Relaxed structures: P63/mmc Ho(0001) on C2/c Y2SiO5(11-1)

14 cells of Ho(0001) on 2 of Y2SiO5(11-1), with [5-4-10] along [112]; the film is strained by +0.4% and −3.6% in the plane and +1.4% along its normal. The learned potential PET-MAD placed the film on the substrate, for up to three pairs of terminations. DFT then relaxed up to 6 Å on each side of the interface, with the rest of the substrate held and the rest of the film rigid, and the same atoms of each slab alone.

The interface (Ho70O160Si32Y64), relaxed in r2SCAN+rVV10:
326
Lattice="-0.1044 9.5448 0 -15.8952 0 0 0 0 50.4" pbc="T T F"
O -12.348 8.671 7.52
O -4.4 8.671 7.52
O -14.973 3.661 7.692
O -7.026 3.661 7.692
Y -11.811 6.621 7.839
Y -3.863 6.621 7.839
O -13.276 1.518 8.295
O -5.329 1.518 8.295
O -10.443 4.922 8.312
O -2.495 4.922 8.312
Y -14.486 8.827 8.383
Y -6.538 8.827 8.383
Si -14.66 2.329 8.54
Si -6.713 2.329 8.54
O -15.739 1.09 8.619
O -7.791 1.09 8.619
O -13.704 6.558 8.723
O -5.757 6.558 8.723
Y -11.501 0.55 9.097
Y -3.554 0.55 9.097
Y -15.432 5.214 9.153
Y -7.484 5.214 9.153
O -8.363 7.509 9.154
O -0.415 7.509 9.154
O -10.566 2.5 9.663
O -2.619 2.5 9.663
Si -10.592 4.134 9.716
Si -2.644 4.134 9.716
O -11.023 7.447 9.668
O -3.075 7.447 9.668
O -14.723 2.959 10.084
O -6.775 2.959 10.084
Si -9.541 7.928 10.205
Si -1.593 7.928 10.205
O -13.35 8.983 10.217
O -5.402 8.983 10.217
O -9.802 9.52 10.428
O -1.855 9.52 10.428
O -9.191 4.426 10.572
O -1.244 4.426 10.572
O -11.898 4.655 10.559
O -3.95 4.655 10.559
Y -8.673 1.972 10.98
Y -0.726 1.972 10.98
Y -12.725 6.748 11.076
Y -4.777 6.748 11.076
O -14.538 5.557 11.238
O -6.59 5.557 11.238
Si -13.607 0.057 11.702
Si -5.659 0.057 11.702
O -9.338 7.28 11.681
O -1.391 7.28 11.681
Y -13.507 3.555 11.82
Y -5.559 3.555 11.82
O -15.179 0.311 11.869
O -7.231 0.311 11.869
O -12.724 1.407 11.868
O -4.776 1.407 11.868
Y -8.414 5.396 12.487
Y -0.467 5.396 12.487
O -13.07 8.429 12.628
O -5.123 8.429 12.628
O -15.492 3.325 12.752
O -7.544 3.325 12.752
O -9.612 1.477 12.987
O -1.665 1.477 12.987
O -12.166 5.921 13.151
O -4.219 5.921 13.151
Y -8.884 8.903 13.23
Y -0.937 8.903 13.23
O -12.39 3.375 13.835
O -4.442 3.375 13.835
O -9.957 4.474 13.839
O -2.009 4.474 13.839
Y -11.618 1.236 13.864
Y -3.67 1.236 13.864
O -15.713 7.056 13.945
O -7.765 7.056 13.945
Si -11.531 4.738 14.077
Si -3.583 4.738 14.077
O -10.721 8.804 14.441
O -2.773 8.804 14.441
Y -8.553 2.803 14.633
Y -0.605 2.803 14.633
Y -12.551 7.6 14.689
Y -4.603 7.6 14.689
O -13.293 0.195 14.996
O -5.346 0.195 14.996
O -8.043 0.328 15.157
O -0.095 0.328 15.157
O -15.574 4.816 15.345
O -7.627 4.816 15.345
Si -15.687 6.441 15.453
Si -7.74 6.441 15.453
O -11.848 5.287 15.594
O -3.9 5.287 15.594
O -10.446 1.877 15.712
O -2.498 1.877 15.712
Si -14.554 0.723 15.853
Si -6.607 0.723 15.853
O -14.667 2.347 15.96
O -6.719 2.347 15.96
O -14.251 6.836 16.149
O -6.303 6.836 16.149
O -9.001 6.968 16.31
O -1.053 6.968 16.31
Y -9.848 9.109 16.617
Y -1.9 9.109 16.617
Y -13.741 4.36 16.673
Y -5.793 4.36 16.673
O -11.677 7.904 16.865
O -3.73 7.904 16.865
Si -10.763 2.426 17.229
Si -2.815 2.426 17.229
O -14.528 0.107 17.361
O -6.581 0.107 17.361
Y -10.676 5.928 17.442
Y -2.728 5.928 17.442
O -12.337 2.689 17.467
O -4.389 2.689 17.467
O -9.904 3.788 17.471
O -1.956 3.788 17.471
Y -13.514 7.805 18.076
Y -5.566 7.805 18.076
O -10.127 1.242 18.155
O -2.18 1.242 18.155
O -12.682 5.686 18.319
O -4.734 5.686 18.319
O -14.732 3.862 18.578
O -6.785 3.862 18.578
O -9.339 8.306 18.742
O -1.391 8.306 18.742
Y -13.9 1.744 18.821
Y -5.952 1.744 18.821
O -9.562 5.761 19.426
O -1.615 5.761 19.426
O -15.077 6.859 19.43
O -7.129 6.859 19.43
Y -8.79 3.621 19.455
Y -0.843 3.621 19.455
O -12.886 9.441 19.536
O -4.938 9.441 19.536
Si -8.703 7.123 19.668
Si -0.756 7.123 19.668
O -15.737 1.645 20.032
O -7.789 1.645 20.032
Y -13.673 5.189 20.224
Y -5.726 5.189 20.224
Y -9.619 0.44 20.28
Y -1.671 0.44 20.28
O -10.466 2.58 20.587
O -2.518 2.58 20.587
O -13.163 2.713 20.748
O -5.215 2.713 20.748
O -12.747 7.202 20.936
O -4.799 7.202 20.936
Si -12.86 8.826 21.044
Si -4.912 8.826 21.044
O -9.02 7.672 21.185
O -1.073 7.672 21.185
O -15.566 4.262 21.303
O -7.618 4.262 21.303
Si -11.727 3.108 21.444
Si -3.779 3.108 21.444
O -11.839 4.732 21.551
O -3.892 4.732 21.551
O -11.424 9.221 21.739
O -3.476 9.221 21.739
O -14.121 9.353 21.901
O -6.173 9.353 21.901
Y -14.863 1.949 22.208
Y -6.916 1.949 22.208
Y -10.913 6.745 22.264
Y -2.966 6.745 22.264
O -8.745 0.744 22.456
O -0.798 0.744 22.456
Si -15.883 4.811 22.82
Si -7.936 4.811 22.82
O -11.701 2.493 22.952
O -3.753 2.493 22.952
Y -15.796 8.313 23.033
Y -7.848 8.313 23.033
O -9.509 5.075 23.058
O -1.562 5.075 23.058
O -15.024 6.173 23.062
O -7.076 6.173 23.062
Y -10.582 0.645 23.667
Y -2.634 0.645 23.667
O -15.248 3.628 23.746
O -7.3 3.628 23.746
O -9.854 8.072 23.91
O -1.907 8.072 23.91
O -3.95 6.229 24.212
O -11.914 6.259 24.171
O -14.344 1.135 24.333
O -6.455 1.065 24.326
Y -11.06 4.139 24.418
Y -3.079 4.126 24.447
O -6.696 8.05 24.975
O -14.713 8.154 25.022
O -12.253 9.22 24.984
O -4.317 9.239 25.044
O -9.907 2.274 25.113
O -1.923 2.296 25.079
Y -5.992 5.914 25.052
Y -13.921 6.036 25.064
Si -5.904 9.435 25.257
Si -13.814 9.493 25.253
O -4.951 3.979 25.576
O -12.905 4.082 25.601
Y -6.804 2.749 25.843
Y -14.728 2.826 25.824
Y -10.834 7.566 25.813
Y -2.909 7.553 25.831
O -15.548 4.956 26.242
O -10.354 5.187 26.316
O -1.845 0.029 26.387
O -7.646 4.9 26.39
O -2.327 5.02 26.485
O -9.901 0.057 26.602
Si -1.937 1.643 26.568
Si -9.892 1.687 26.637
O -13.991 0.447 26.786
O -6.165 0.391 26.773
O -4.807 6.445 26.957
O -12.807 6.799 26.961
Si -8.951 5.524 27.138
O -1.031 7.111 27.066
O -8.979 7.151 27.12
Si -0.88 5.488 27.164
O -8.437 2.022 27.297
O -0.484 1.959 27.262
O -3.207 2.188 27.395
O -11.128 2.345 27.445
Y -12.096 4.375 27.745
Y -0.131 9.047 27.682
Y -4.119 4.256 27.761
O -13.834 3.033 27.896
O -5.852 2.984 27.891
Y -8.126 9.081 27.949
Si -5.022 7.202 28.379
O -3.977 8.446 28.418
Y -4.804 1.025 28.5
Y -12.646 1.131 28.547
Si -13.134 7.26 28.516
O -9.188 4.882 28.626
O -0.708 4.905 28.683
O -6.54 7.604 28.736
O -14.66 7.697 28.84
O -12.17 8.503 28.952
Y -7.648 3.118 29.129
Y -15.572 2.822 29.152
O -12.697 5.902 29.318
O -6.876 0.852 29.57
O -4.528 6.174 29.578
O -14.602 0.887 29.68
Ho -3.132 8.071 30.596
Ho -9.681 5.66 30.701
Ho -0.926 5.338 30.873
Ho -6.598 6.988 30.94
Ho -15.323 8.655 30.92
Ho -11.384 8.705 31.045
Ho -8.255 0.478 31.282
Ho -2.193 1.737 31.33
Ho -13.19 5.211 31.337
Ho -4.214 4.574 31.363
Ho -10.683 2.618 31.471
Ho -5.311 1.227 31.675
Ho -13.701 1.896 31.747
Ho -7.461 3.794 32.205
Ho -0.27 3.084 33.789
Ho -8.458 7.645 33.897
Ho -4.965 8.434 33.915
Ho -2.574 5.826 34.011
Ho -15.15 6.401 34.004
Ho -11.775 6.999 34.046
Ho -1.561 9.221 33.951
Ho -13.93 0.104 34.234
Ho -10.595 0.876 34.164
Ho -3.728 2.449 34.22
Ho -12.813 3.628 34.336
Ho -9.586 4.387 34.27
Ho -5.945 5.179 34.323
Ho -7.2 1.529 34.38
Ho -8.656 0.2 36.918
Ho -5.258 0.882 36.918
Ho -1.859 1.564 36.918
Ho -14.355 2.246 36.918
Ho -10.957 2.928 36.918
Ho -7.558 3.609 36.918
Ho -4.159 4.291 36.918
Ho -0.761 4.973 36.918
Ho -13.257 5.655 36.918
Ho -9.859 6.336 36.918
Ho -6.46 7.018 36.918
Ho -3.061 7.7 36.918
Ho -15.558 8.382 36.918
Ho -12.159 9.063 36.918
Ho -13.969 0.233 39.832
Ho -10.57 0.915 39.832
Ho -7.171 1.596 39.832
Ho -3.772 2.278 39.832
Ho -0.374 2.96 39.832
Ho -12.87 3.642 39.832
Ho -9.472 4.323 39.832
Ho -6.073 5.005 39.832
Ho -2.674 5.687 39.832
Ho -15.171 6.369 39.832
Ho -11.772 7.05 39.832
Ho -8.374 7.732 39.832
Ho -4.975 8.414 39.832
Ho -1.576 9.096 39.832
Ho -8.653 0.18 42.621
Ho -5.254 0.862 42.621
Ho -1.855 1.544 42.621
Ho -14.352 2.225 42.621
Ho -10.953 2.907 42.621
Ho -7.555 3.589 42.621
Ho -4.156 4.271 42.621
Ho -0.757 4.953 42.621
Ho -13.254 5.634 42.621
Ho -9.855 6.316 42.621
Ho -6.457 6.998 42.621
Ho -3.058 7.68 42.621
Ho -15.554 8.361 42.621
Ho -12.156 9.043 42.621

The strained slab of P63/mmc Ho(0001) alone (Ho70), relaxed in r2SCAN+rVV10:
70
Lattice="-0.1044 9.5448 0 -15.8952 0 0 0 0 25.6" pbc="T T F"
Ho -8.673 0.121 7.239
Ho -5.275 0.802 7.234
Ho -1.876 1.484 7.239
Ho -14.372 2.166 7.236
Ho -10.973 2.848 7.238
Ho -7.575 3.529 7.239
Ho -4.177 4.212 7.237
Ho -0.778 4.893 7.238
Ho -13.275 5.575 7.235
Ho -9.876 6.256 7.237
Ho -6.477 6.938 7.235
Ho -3.079 7.62 7.239
Ho -15.575 8.302 7.238
Ho -12.176 8.984 7.237
Ho -13.993 0.187 9.985
Ho -10.594 0.869 9.986
Ho -7.195 1.55 9.986
Ho -3.797 2.232 9.985
Ho -0.398 2.914 9.986
Ho -12.895 3.596 9.985
Ho -9.495 4.278 9.986
Ho -6.097 4.959 9.986
Ho -2.698 5.641 9.986
Ho -15.195 6.323 9.986
Ho -11.796 7.004 9.985
Ho -8.398 7.686 9.986
Ho -4.999 8.368 9.985
Ho -1.6 9.05 9.987
Ho -8.675 0.143 12.808
Ho -5.276 0.825 12.808
Ho -1.878 1.507 12.808
Ho -14.374 2.189 12.808
Ho -10.975 2.87 12.808
Ho -7.577 3.552 12.808
Ho -4.178 4.234 12.808
Ho -0.779 4.916 12.808
Ho -13.276 5.598 12.808
Ho -9.877 6.279 12.808
Ho -6.479 6.961 12.808
Ho -3.08 7.643 12.808
Ho -15.577 8.325 12.808
Ho -12.178 9.007 12.808
Ho -13.987 0.176 15.722
Ho -10.589 0.858 15.722
Ho -7.19 1.539 15.722
Ho -3.791 2.221 15.722
Ho -0.393 2.903 15.722
Ho -12.889 3.585 15.722
Ho -9.491 4.266 15.722
Ho -6.092 4.948 15.722
Ho -2.693 5.63 15.722
Ho -15.19 6.312 15.722
Ho -11.791 6.994 15.722
Ho -8.392 7.675 15.722
Ho -4.994 8.357 15.722
Ho -1.595 9.039 15.722
Ho -8.672 0.123 18.511
Ho -5.273 0.805 18.511
Ho -1.874 1.487 18.511
Ho -14.371 2.168 18.511
Ho -10.972 2.85 18.511
Ho -7.573 3.532 18.511
Ho -4.175 4.214 18.511
Ho -0.776 4.896 18.511
Ho -13.273 5.577 18.511
Ho -9.874 6.259 18.511
Ho -6.475 6.941 18.511
Ho -3.077 7.623 18.511
Ho -15.573 8.304 18.511
Ho -12.175 8.986 18.511
